Relaxed point defects in OB2Si34C35 (Pmm2)

Each is one defect in a periodic cell, named by the atoms that it adds and removes. Nearby atoms may have rearranged, and its site needn't be the most stable one. Unless it was free, the lattice is the bulk crystal's, which may come from another functional.

Si in place of one O atom (B2C35Si35, charge -2), loosely relaxed in r2SCAN:
72
Lattice="0 0 -8.676 0 -9.1537 0 -9.2342 0 0" pbc="T T T"
C -6.16 -6.104 -8.665
C -3.075 -6.104 -8.665
C 0 -6.06 -8.661
C -6.16 -3.054 -8.664
C -3.074 -3.054 -8.665
C 0.001 -3.099 -8.66
C -6.21 -0.002 -8.575
C -3.024 -0.002 -8.575
Si 0 -0.002 -8.393
Si -7.692 -6.144 -7.573
Si -4.617 -6.114 -7.586
Si -1.542 -6.144 -7.573
Si -7.692 -3.014 -7.572
Si -4.617 -3.044 -7.585
Si -1.542 -3.014 -7.572
Si -4.617 -0.002 -7.589
B -7.513 -0.003 -7.435
B -1.72 -0.003 -7.438
C -7.656 -7.697 -6.511
C -1.577 -7.698 -6.511
C -4.617 -7.629 -6.49
C -7.691 -4.579 -6.495
C -4.617 -4.58 -6.511
C -1.543 -4.579 -6.496
C -7.656 -1.461 -6.509
C -4.617 -1.529 -6.49
C -1.578 -1.46 -6.509
Si 0 -7.667 -5.466
Si 0 -1.491 -5.466
Si -6.159 -7.636 -5.424
Si -3.073 -7.637 -5.423
Si -6.146 -4.579 -5.419
Si -3.088 -4.579 -5.42
Si 0 -4.579 -5.425
Si -6.16 -1.522 -5.422
Si -3.074 -1.523 -5.422
C 0 -6.117 -4.356
C 0 -3.042 -4.355
C -6.139 -6.099 -4.329
C -3.095 -6.1 -4.331
C -6.138 -3.06 -4.329
C -3.096 -3.059 -4.33
C -6.144 -0.002 -4.319
C -3.09 -0.003 -4.318
C 0 -0.002 -4.324
Si -7.685 -6.102 -3.274
Si -1.55 -6.102 -3.275
Si -7.684 -3.056 -3.274
Si -1.55 -3.057 -3.274
Si -7.692 -0.002 -3.255
Si -1.542 -0.002 -3.254
Si -4.617 -6.112 -3.227
Si -4.617 -3.046 -3.227
Si -4.617 -0.003 -3.228
C -7.67 -7.609 -2.196
C -1.565 -7.609 -2.195
C -7.699 -4.579 -2.171
C -1.536 -4.579 -2.172
C -1.565 -1.55 -2.194
C -7.668 -1.549 -2.195
C -4.617 -7.644 -2.124
C -4.617 -4.58 -2.144
C -4.617 -1.515 -2.123
Si 0 -7.522 -1.155
Si 0.001 -1.638 -1.156
Si -6.164 -4.579 -1.073
Si -3.07 -4.579 -1.073
Si -0.001 -4.579 -1.071
Si -6.175 -7.661 -1.034
Si -3.059 -7.661 -1.034
Si -6.175 -1.498 -1.033
Si -3.058 -1.497 -1.034

Si in place of one O atom (B2C35Si35, charge +3, atomic moments summing to 0.5 μB), loosely relaxed in r2SCAN:
72
Lattice="0 0 -8.676 0 -9.1537 0 -9.2342 0 0" pbc="T T T"
C -0.004 -3.014 -8.649
C -6.237 -0.022 -8.591
C -3.008 -0.023 -8.596
Si -0.004 -8.607 -7.877
Si -7.669 -6.07 -7.633
Si -4.62 -6.092 -7.606
Si -1.569 -6.07 -7.637
Si -4.62 -3.07 -7.603
Si -7.664 -3.034 -7.603
Si -1.578 -3.036 -7.604
Si -4.622 -0.03 -7.578
B -7.275 -0.115 -7.373
B -1.974 -0.124 -7.375
C -7.77 -7.775 -6.678
C -1.463 -7.776 -6.685
C -7.666 -1.444 -6.565
C -1.579 -1.449 -6.565
C -4.62 -7.641 -6.535
C -7.694 -4.575 -6.511
C -4.62 -4.584 -6.511
C -1.546 -4.577 -6.512
C -4.622 -1.545 -6.506
Si -0.004 -4.571 -5.451
Si -0.005 -1.488 -5.463
Si -6.128 -7.672 -5.435
Si -3.11 -7.675 -5.437
Si -0.001 -7.676 -5.404
Si -6.152 -4.58 -5.436
Si -3.088 -4.581 -5.437
Si -6.137 -1.538 -5.415
Si -3.104 -1.54 -5.416
C -6.175 -6.132 -4.381
C -3.065 -6.136 -4.381
C -0.003 -6.122 -4.383
C -0.003 -3.027 -4.38
C -6.161 -3.053 -4.34
C -3.082 -3.054 -4.339
C -6.163 -0.01 -4.34
C -3.079 -0.012 -4.342
C -0.004 -0.007 -4.325
Si -7.696 -9.148 -3.259
Si -1.545 -9.149 -3.26
Si -7.691 -6.095 -3.292
Si -4.62 -6.145 -3.267
Si -1.548 -6.095 -3.291
Si -4.621 -3.051 -3.252
Si -7.701 -3.049 -3.288
Si -1.54 -3.049 -3.289
Si -4.619 -0.009 -3.237
C -7.684 -7.621 -2.177
C -1.559 -7.623 -2.177
C -7.701 -4.568 -2.199
C -4.621 -4.599 -2.204
C -1.539 -4.568 -2.198
C -7.697 -1.501 -2.151
C -1.548 -1.5 -2.153
C -4.621 -7.66 -2.136
C -4.622 -1.522 -2.146
Si -0.003 -7.432 -1.22
Si -0.005 -1.655 -1.178
Si -6.152 -4.583 -1.114
Si -3.088 -4.583 -1.114
Si -0.002 -4.524 -1.139
Si -6.158 -1.535 -1.053
Si -3.084 -1.536 -1.055
Si -6.166 -7.644 -1.047
Si -3.076 -7.645 -1.048
C -6.152 -6.1 -0.013
C -3.087 -6.101 -0.013
C -0.003 -6.011 -0.004
C -6.152 -3.071 -0.013
C -3.089 -3.071 -0.014

Si in place of one O atom (B2C35Si35, charge +1, atomic moments summing to 0.6 μB), loosely relaxed in r2SCAN:
72
Lattice="0 0 -8.676 0 -9.1537 0 -9.2342 0 0" pbc="T T T"
C -0.011 -6.017 -8.674
C 0 -3.08 -8.657
C -6.252 -0.009 -8.586
C -2.993 -0.001 -8.595
Si -0.029 -9.08 -8.371
Si -7.694 -6.112 -7.621
Si -4.621 -6.096 -7.603
Si -1.558 -6.11 -7.603
Si -4.616 -3.059 -7.601
Si -7.677 -3.043 -7.601
Si -1.56 -3.03 -7.593
Si -4.603 -0.008 -7.573
B -7.337 -0.05 -7.359
B -1.826 -0.026 -7.363
C -7.74 -7.76 -6.63
C -1.566 -7.71 -6.562
C -7.677 -1.431 -6.571
C -4.629 -7.628 -6.517
C -7.693 -4.582 -6.508
C -4.619 -4.576 -6.514
C -1.549 -4.573 -6.505
C -4.62 -1.532 -6.506
C -1.575 -1.444 -6.543
Si -0.024 -7.675 -5.457
Si -0.01 -1.482 -5.459
Si -6.149 -7.658 -5.438
Si -3.092 -7.64 -5.428
Si -6.151 -4.58 -5.439
Si -3.088 -4.574 -5.43
Si -0.005 -4.577 -5.446
Si -6.141 -1.524 -5.422
Si -3.086 -1.521 -5.419
C -6.167 -6.115 -4.369
C -3.093 -6.106 -4.352
C -0.003 -6.12 -4.381
C -9.233 -3.03 -4.376
C -0.005 -9.153 -4.33
C -6.155 -3.051 -4.35
C -3.087 -3.043 -4.336
C -6.163 -0.004 -4.336
C -3.091 0 -4.33
Si -7.704 -9.146 -3.257
Si -1.539 -9.143 -3.256
Si -7.697 -6.097 -3.294
Si -4.623 -6.125 -3.251
Si -1.549 -6.093 -3.292
Si -7.693 -3.052 -3.289
Si -1.538 -3.047 -3.284
Si -4.618 -3.04 -3.245
Si -4.618 -0.002 -3.233
C -7.679 -7.606 -2.195
C -1.563 -7.605 -2.194
C -7.705 -4.57 -2.194
C -4.627 -4.582 -2.183
C -1.536 -4.566 -2.194
C -7.679 -1.528 -2.179
C -1.543 -1.515 -2.168
C -4.625 -7.649 -2.131
C -4.618 -1.511 -2.133
Si -9.232 -7.443 -1.175
Si -6.164 -4.58 -1.103
Si -3.078 -4.577 -1.103
Si -0.005 -4.557 -1.104
Si -9.214 -1.672 -1.146
Si -6.165 -1.526 -1.05
Si -6.178 -7.636 -1.05
Si -3.063 -7.636 -1.05
Si -3.061 -1.516 -1.047
C -6.16 -6.095 -0.005
C -3.085 -6.094 -0.006
C -6.153 -3.064 -0.005
C -3.082 -3.059 -0.006

Si in place of one O atom (B2C35Si35, charge -1, atomic moments summing to 0.6 μB), loosely relaxed in r2SCAN:
72
Lattice="0 0 -8.676 0 -9.1537 0 -9.2342 0 0" pbc="T T T"
C -6.159 -6.102 -8.665
C -3.075 -6.103 -8.666
C -0.001 -6.056 -8.659
C -6.158 -3.057 -8.665
C -3.074 -3.054 -8.666
C 0.001 -3.101 -8.658
C -6.237 -0.004 -8.576
C -3.003 -0.002 -8.579
Si -0.034 -0.002 -8.41
Si -7.691 -6.132 -7.584
Si -4.616 -6.109 -7.588
Si -1.547 -6.138 -7.572
Si -7.69 -3.028 -7.583
Si -4.615 -3.05 -7.587
Si -1.546 -3.02 -7.571
Si -4.605 -0.002 -7.578
B -7.43 -0.007 -7.387
B -1.727 -0.003 -7.391
C -7.68 -7.719 -6.542
C -1.584 -7.699 -6.506
C -4.621 -7.629 -6.495
C -7.692 -4.58 -6.493
C -4.615 -4.58 -6.51
C -1.543 -4.579 -6.492
C -4.62 -1.529 -6.495
C -1.583 -1.458 -6.506
C -7.675 -1.44 -6.539
Si -0.013 -7.669 -5.456
Si -0.012 -1.489 -5.456
Si -6.156 -7.64 -5.424
Si -3.08 -7.633 -5.414
Si -6.145 -4.58 -5.425
Si -3.088 -4.579 -5.417
Si -0.002 -4.58 -5.425
Si -6.154 -1.521 -5.423
Si -3.079 -1.525 -5.414
C -9.233 -6.12 -4.357
C -9.232 -3.039 -4.357
C -6.147 -6.104 -4.34
C -3.096 -6.101 -4.326
C -6.145 -3.056 -4.339
C -3.095 -3.056 -4.326
C -6.149 -0.003 -4.324
C -3.091 -0.002 -4.316
C -0.001 -0.003 -4.32
Si -7.685 -6.098 -3.277
Si -1.548 -6.099 -3.273
Si -7.684 -3.061 -3.278
Si -1.547 -3.058 -3.272
Si -7.693 -0.002 -3.253
Si -4.619 -6.114 -3.23
Si -4.618 -3.045 -3.23
Si -4.616 -0.002 -3.226
Si -1.541 -0.002 -3.249
C -7.666 -7.608 -2.197
C -1.557 -7.613 -2.188
C -7.699 -4.579 -2.172
C -4.622 -4.58 -2.151
C -1.535 -4.578 -2.172
C -7.664 -1.551 -2.196
C -1.555 -1.544 -2.185
C -4.617 -7.646 -2.122
C -4.616 -1.513 -2.122
Si -9.219 -7.498 -1.16
Si -9.216 -1.658 -1.158
Si -6.163 -4.58 -1.077
Si -3.073 -4.579 -1.077
Si -0.002 -4.578 -1.073
Si -3.055 -7.654 -1.036
Si -6.173 -7.649 -1.039
Si -6.172 -1.511 -1.04
Si -3.054 -1.504 -1.036

B in place of one O atom (B3C35Si34, charge +1), loosely relaxed in r2SCAN:
72
Lattice="0 0 -8.676 0 -9.1537 0 -9.2342 0 0" pbc="T T T"
B -8.701 -9.031 -8.66
C -0.023 -6.044 -8.664
C -0.003 -3.052 -8.642
C -6.282 -0.011 -8.622
C -3.019 0 -8.568
Si -7.706 -6.131 -7.608
Si -4.633 -6.095 -7.597
Si -1.569 -6.125 -7.604
Si -4.621 -3.06 -7.596
Si -7.679 -3.041 -7.581
Si -1.565 -3.02 -7.596
Si -4.651 -0.007 -7.564
B -7.494 -0.114 -7.416
B -1.928 -0.009 -7.336
C -7.756 -7.754 -6.614
C -1.581 -7.745 -6.598
C -1.567 -1.399 -6.587
C -4.649 -7.628 -6.513
C -7.699 -4.589 -6.503
C -4.623 -4.574 -6.503
C -1.554 -4.571 -6.51
C -7.665 -1.46 -6.535
C -4.633 -1.532 -6.502
Si -0.039 -7.691 -5.482
Si -0.004 -1.471 -5.479
Si -6.175 -7.668 -5.45
Si -3.1 -7.642 -5.431
Si -6.159 -4.582 -5.429
Si -3.084 -4.574 -5.424
Si -0.013 -4.578 -5.442
Si -6.157 -1.536 -5.416
Si -3.086 -1.511 -5.426
C -6.175 -6.117 -4.369
C -0.019 -6.125 -4.384
C -0.009 -3.018 -4.373
C -3.088 -9.151 -4.323
C -0.014 -9.153 -4.332
C -3.084 -6.112 -4.345
C -6.159 -3.051 -4.329
C -3.076 -3.033 -4.335
C -6.162 -0.007 -4.336
Si -7.703 -9.138 -3.269
Si -7.709 -6.093 -3.302
Si -4.626 -6.13 -3.255
Si -1.542 -6.106 -3.269
Si -7.707 -3.048 -3.279
Si -1.529 -3.034 -3.261
Si -1.535 -9.146 -3.242
Si -4.617 -3.042 -3.244
Si -4.619 -0.002 -3.235
C -7.675 -7.594 -2.214
C -1.541 -7.622 -2.151
C -7.715 -4.565 -2.188
C -4.628 -4.585 -2.184
C -1.541 -4.564 -2.182
C -7.689 -1.504 -2.163
C -4.616 -7.65 -2.132
C -4.609 -1.513 -2.136
C -1.525 -1.495 -2.124
Si -6.179 -7.629 -1.068
Si -9.202 -7.521 -1.121
Si -6.169 -4.581 -1.101
Si -3.086 -4.579 -1.098
Si -0.011 -4.557 -1.094
Si -9.201 -1.586 -1.063
Si -6.156 -1.534 -1.063
Si -3.065 -7.64 -1.034
Si -3.064 -1.511 -1.034
C -6.172 -6.099 -0.004
C -3.097 -6.093 -0.001
C -6.16 -3.063 -0.001
C -3.089 -3.059 -0.003

B in place of one O atom (B3C35Si34, charge +3), loosely relaxed in r2SCAN:
72
Lattice="0 0 -8.676 0 -9.1537 0 -9.2342 0 0" pbc="T T T"
C -0.029 -3.102 -8.668
C -6.436 -9.147 -8.563
C -3.059 -9.139 -8.57
C -0.012 -6.14 -8.646
B -7.878 -0.767 -8.339
Si -7.705 -3.094 -7.651
Si -7.684 -6.098 -7.591
Si -4.629 -6.092 -7.599
Si -1.592 -6.139 -7.598
Si -4.627 -3.068 -7.604
Si -1.592 -3.028 -7.606
Si -4.643 -0.001 -7.536
B -1.953 -9.144 -7.339
B -7.296 -8.926 -7.119
C -7.78 -1.292 -6.72
C -1.573 -7.75 -6.597
C -1.61 -1.397 -6.616
C -7.681 -7.615 -6.476
C -4.649 -7.619 -6.502
C -7.708 -4.552 -6.5
C -4.633 -4.575 -6.509
C -1.566 -4.577 -6.522
C -4.654 -1.534 -6.519
Si -0.047 -7.66 -5.459
Si -0.039 -4.564 -5.451
Si -0.093 -1.444 -5.508
Si -6.133 -7.585 -5.373
Si -3.095 -7.641 -5.43
Si -6.157 -4.565 -5.432
Si -3.094 -4.572 -5.425
Si -6.131 -1.486 -5.429
Si -3.106 -1.511 -5.431
C -0.036 -6.111 -4.38
C -6.183 -3.023 -4.38
C -0.023 -2.998 -4.414
C -6.166 -9.14 -4.339
C -0.022 -9.149 -4.349
C -6.166 -6.078 -4.319
C -3.101 -6.115 -4.345
C -3.085 -3.024 -4.337
C -3.102 0 -4.328
Si -1.555 -9.151 -3.26
Si -7.731 -6.086 -3.306
Si -1.564 -6.078 -3.289
Si -7.722 -3.06 -3.326
Si -4.628 -3.028 -3.261
Si -1.536 -3.015 -3.262
Si -7.716 -0.017 -3.296
Si -4.627 -9.145 -3.236
Si -4.629 -6.104 -3.237
C -7.724 -7.649 -2.192
C -1.578 -7.635 -2.157
C -7.727 -4.579 -2.204
C -4.633 -4.563 -2.189
C -1.554 -4.564 -2.191
C -7.678 -1.555 -2.235
C -4.652 -7.646 -2.124
C -4.611 -1.494 -2.129
C -1.52 -1.474 -2.111
Si -0.025 -7.427 -1.246
Si -6.216 -7.614 -1.084
Si -6.174 -4.598 -1.127
Si -3.096 -4.564 -1.103
Si -0.025 -4.587 -1.125
Si -9.158 -1.602 -1.105
Si -6.173 -1.605 -1.131
Si -3.106 -7.629 -1.03
Si -3.068 -1.501 -1.021
C -6.177 -6.106 -0.004
C -3.104 -6.085 -0.011
C -6.167 -3.081 -0.017
C -3.104 -3.053 -0.01

B in place of one O atom (B3C35Si34, charge -1), loosely relaxed in r2SCAN:
72
Lattice="0 0 -8.676 0 -9.1537 0 -9.2342 0 0" pbc="T T T"
C -6.159 -6.094 -8.671
C -3.08 -6.098 -8.675
C -0.002 -6.07 -8.662
C -6.158 -3.056 -8.67
C -3.078 -3.051 -8.674
C 0 -3.079 -8.661
C -6.259 -9.152 -8.568
C -3.028 -9.151 -8.615
Si -4.594 -9.152 -7.577
Si -7.695 -6.132 -7.598
Si -4.616 -6.102 -7.592
Si -1.547 -6.141 -7.578
Si -7.694 -3.019 -7.597
Si -4.615 -3.048 -7.591
Si -1.545 -3.008 -7.577
B -1.623 -9.151 -7.486
B -7.344 -9.153 -7.345
C -7.686 -7.748 -6.583
C -7.682 -1.402 -6.58
C -1.571 -7.71 -6.539
C -4.621 -7.624 -6.499
C -7.697 -4.575 -6.504
C -4.624 -4.575 -6.505
C -1.548 -4.575 -6.502
C -4.62 -1.526 -6.498
C -1.57 -1.437 -6.539
Si -0.019 -7.681 -5.481
Si -0.019 -1.469 -5.482
Si -6.157 -7.641 -5.427
Si -3.066 -7.636 -5.433
Si -6.162 -4.576 -5.424
Si -3.087 -4.575 -5.421
Si -0.007 -4.574 -5.431
Si -6.155 -1.51 -5.427
Si -3.065 -1.513 -5.432
C -0.001 -6.124 -4.371
C -0.001 -3.025 -4.37
C -6.164 -9.152 -4.322
C -3.098 -9.151 -4.326
C -0.007 -9.152 -4.327
C -6.17 -6.11 -4.341
C -3.094 -6.104 -4.337
C -6.167 -3.042 -4.342
C -3.094 -3.044 -4.335
Si -1.55 -9.151 -3.254
Si -7.71 -6.11 -3.262
Si -1.545 -6.104 -3.275
Si -7.708 -3.04 -3.263
Si -1.544 -3.044 -3.274
Si -7.712 -9.152 -3.241
Si -4.624 -9.152 -3.234
Si -4.625 -6.115 -3.244
Si -4.624 -3.034 -3.243
C -7.701 -7.622 -2.158
C -1.567 -7.616 -2.185
C -7.706 -4.575 -2.177
C -4.627 -4.575 -2.169
C -1.533 -4.574 -2.181
C -7.7 -1.528 -2.158
C -1.564 -1.531 -2.182
C -4.637 -7.64 -2.132
C -4.636 -1.509 -2.13
Si -3.073 -7.646 -1.053
Si -0.019 -7.58 -1.076
Si -6.166 -4.574 -1.089
Si -3.075 -4.574 -1.089
Si -0.004 -4.575 -1.076
Si -0.014 -1.569 -1.074
Si -3.071 -1.503 -1.051
Si -6.187 -7.641 -1.039
Si -6.186 -1.51 -1.038
B -0.394 -9.152 -0.004

B in place of one O atom (B3C35Si34, charge -3), loosely relaxed in r2SCAN:
72
Lattice="0 0 -8.676 0 -9.1537 0 -9.2342 0 0" pbc="T T T"
C -6.168 -6.1 -8.672
C -3.085 -6.1 -8.674
C -0.009 -6.078 -8.671
C -0.009 -3.072 -8.671
C -6.168 -3.049 -8.671
C -3.084 -3.049 -8.673
C -6.235 -9.152 -8.593
C -3.021 -9.152 -8.596
B -0.009 -9.151 -8.481
B -7.682 -9.152 -7.551
Si -4.627 -9.151 -7.608
B -1.569 -9.152 -7.558
Si -7.713 -6.146 -7.583
Si -4.626 -6.109 -7.593
Si -1.541 -6.146 -7.584
Si -7.713 -3.003 -7.582
Si -4.625 -3.04 -7.592
Si -1.54 -3.003 -7.583
C -7.686 -7.707 -6.546
C -1.567 -7.705 -6.547
C -4.626 -7.626 -6.5
C -7.702 -4.575 -6.502
C -4.628 -4.575 -6.507
C -1.549 -4.575 -6.504
C -4.626 -1.523 -6.5
C -7.685 -1.442 -6.545
C -1.568 -1.442 -6.547
Si -0.011 -7.67 -5.494
Si -0.011 -1.481 -5.495
Si -6.187 -7.642 -5.45
Si -3.065 -7.641 -5.45
Si -6.167 -4.575 -5.418
Si -3.086 -4.575 -5.423
Si -0.009 -4.574 -5.425
Si -6.186 -1.507 -5.448
Si -3.065 -1.509 -5.449
C -0.009 -6.119 -4.36
C -0.009 -3.031 -4.358
C -6.161 -9.151 -4.329
C -3.091 -9.151 -4.331
C -0.009 -9.152 -4.337
C -6.163 -6.106 -4.335
C -3.089 -6.105 -4.338
C -6.162 -3.044 -4.335
C -3.091 -3.045 -4.338
Si -7.712 -6.114 -3.257
Si -1.543 -6.114 -3.258
Si -7.71 -3.035 -3.257
Si -1.544 -3.035 -3.258
Si -7.71 -9.152 -3.247
Si -4.626 -9.152 -3.246
Si -1.544 -9.152 -3.248
Si -4.625 -6.115 -3.245
Si -4.625 -3.033 -3.244
C -7.7 -7.621 -2.171
C -1.553 -7.62 -2.173
C -7.709 -4.574 -2.174
C -4.627 -4.575 -2.163
C -1.542 -4.574 -2.175
C -7.7 -1.529 -2.17
C -1.552 -1.53 -2.172
C -4.627 -7.639 -2.139
C -4.627 -1.51 -2.138
Si -6.174 -4.574 -1.08
Si -3.079 -4.574 -1.083
Si -0.009 -4.575 -1.068
Si -6.191 -7.664 -1.045
Si -3.062 -7.664 -1.047
Si -0.011 -7.673 -1.025
Si -6.191 -1.486 -1.045
Si -3.061 -1.486 -1.047
Si -0.009 -1.476 -1.024

B in place of one O atom (B3C35Si34, charge +2, atomic moments summing to 0.6 μB), loosely relaxed in r2SCAN:
72
Lattice="0 0 -8.676 0 -9.1537 0 -9.2342 0 0" pbc="T T T"
C -0.032 -3.112 -8.667
C -6.388 -9.152 -8.585
C -3.053 -9.142 -8.57
C -0.011 -6.144 -8.647
B -7.953 -0.701 -8.354
Si -7.688 -6.09 -7.585
Si -4.631 -6.093 -7.601
Si -1.588 -6.14 -7.599
Si -7.705 -3.055 -7.639
Si -4.631 -3.066 -7.604
Si -1.588 -3.03 -7.608
Si -4.66 -0.007 -7.553
B -1.952 -9.144 -7.344
B -7.353 -8.912 -7.183
C -7.766 -1.325 -6.695
C -1.577 -7.75 -6.594
C -1.607 -1.398 -6.614
C -7.68 -7.603 -6.475
C -4.649 -7.621 -6.508
C -4.631 -4.578 -6.507
C -1.564 -4.58 -6.52
C -7.709 -4.546 -6.504
C -4.651 -1.534 -6.52
Si -0.045 -7.657 -5.462
Si -6.156 -1.488 -5.456
Si -0.083 -1.442 -5.508
Si -6.142 -7.589 -5.384
Si -3.099 -7.643 -5.433
Si -6.161 -4.565 -5.433
Si -3.091 -4.573 -5.424
Si -0.033 -4.564 -5.449
Si -3.107 -1.51 -5.432
C -0.034 -6.112 -4.375
C -6.18 -3.023 -4.382
C -0.022 -3.001 -4.41
C -6.167 -9.143 -4.346
C -0.023 -9.145 -4.347
C -6.163 -6.081 -4.319
C -3.097 -6.117 -4.343
C -3.083 -3.026 -4.338
C -3.101 -0.001 -4.328
Si -7.727 -6.091 -3.296
Si -1.559 -6.088 -3.28
Si -7.717 -3.058 -3.325
Si -4.631 -3.022 -3.261
Si -1.534 -3.02 -3.261
Si -7.712 -0.018 -3.296
Si -1.553 -0.002 -3.256
Si -4.63 -9.151 -3.238
Si -4.629 -6.103 -3.238
C -7.716 -7.65 -2.187
C -7.727 -4.579 -2.2
C -4.634 -4.561 -2.188
C -1.553 -4.57 -2.189
C -7.67 -1.555 -2.243
C -4.647 -7.645 -2.128
C -1.568 -7.642 -2.15
C -4.616 -1.497 -2.13
C -1.511 -1.482 -2.111
Si -0.01 -7.485 -1.202
Si -6.207 -7.614 -1.075
Si -6.175 -4.584 -1.118
Si -3.098 -4.564 -1.103
Si -0.025 -4.595 -1.116
Si -9.14 -1.608 -1.099
Si -6.181 -1.569 -1.101
Si -3.101 -7.636 -1.033
Si -3.067 -1.502 -1.03
C -6.178 -6.097 -0.006
C -3.102 -6.088 -0.013
C -6.169 -3.07 -0.013
C -3.104 -3.053 -0.009

B in place of one O atom (B3C35Si34, charge -2, atomic moments summing to 0.6 μB), loosely relaxed in r2SCAN:
72
Lattice="0 0 -8.676 0 -9.1537 0 -9.2342 0 0" pbc="T T T"
C -6.166 -6.097 -8.673
C -3.084 -6.098 -8.675
C -0.008 -6.07 -8.667
C -6.165 -3.054 -8.673
C -3.083 -3.051 -8.674
C -0.006 -3.079 -8.666
C -3.025 -9.151 -8.599
C -6.253 0.001 -8.586
B -0.13 -9.149 -8.54
Si -4.616 -9.152 -7.593
Si -7.707 -6.136 -7.592
Si -4.623 -6.106 -7.593
Si -1.546 -6.142 -7.581
Si -7.706 -3.015 -7.591
Si -4.622 -3.044 -7.593
Si -1.545 -3.006 -7.58
B -1.585 -9.152 -7.52
B -7.533 -0.005 -7.47
C -7.697 -7.724 -6.569
C -7.694 -1.424 -6.569
C -1.571 -7.707 -6.543
C -4.629 -7.625 -6.5
C -7.701 -4.575 -6.502
C -4.625 -4.575 -6.506
C -1.551 -4.574 -6.502
C -4.628 -1.525 -6.499
C -1.571 -1.441 -6.542
Si -0.02 -7.673 -5.486
Si -0.019 -1.476 -5.486
Si -6.179 -7.644 -5.445
Si -3.068 -7.641 -5.443
Si -6.164 -4.574 -5.423
Si -3.086 -4.574 -5.419
Si -0.01 -4.575 -5.428
Si -6.178 -1.507 -5.444
Si -3.068 -1.509 -5.442
C -0.006 -6.12 -4.364
C -0.006 -3.029 -4.364
C -6.165 -9.152 -4.33
C -3.094 -9.151 -4.326
C -0.01 -9.152 -4.332
C -6.168 -6.109 -4.344
C -3.091 -6.107 -4.337
C -6.167 -3.041 -4.342
C -3.091 -3.041 -4.335
Si -7.709 -6.112 -3.262
Si -1.543 -6.112 -3.263
Si -7.709 -3.037 -3.262
Si -1.542 -3.036 -3.262
Si -7.711 -9.151 -3.246
Si -4.626 -9.151 -3.241
Si -1.545 -9.151 -3.246
Si -4.626 -6.117 -3.247
Si -4.626 -3.032 -3.246
C -7.698 -7.618 -2.169
C -1.552 -7.621 -2.169
C -7.709 -4.574 -2.177
C -4.629 -4.575 -2.17
C -1.54 -4.574 -2.179
C -7.698 -1.53 -2.167
C -1.55 -1.526 -2.167
C -4.63 -7.64 -2.135
C -4.629 -1.509 -2.135
Si -6.17 -4.575 -1.087
Si -3.079 -4.574 -1.086
Si -0.009 -4.575 -1.075
Si -6.189 -7.652 -1.046
Si -3.064 -7.658 -1.045
Si -0.003 -7.625 -1.043
Si -9.233 -1.524 -1.04
Si -6.187 -1.499 -1.046
Si -3.063 -1.491 -1.044
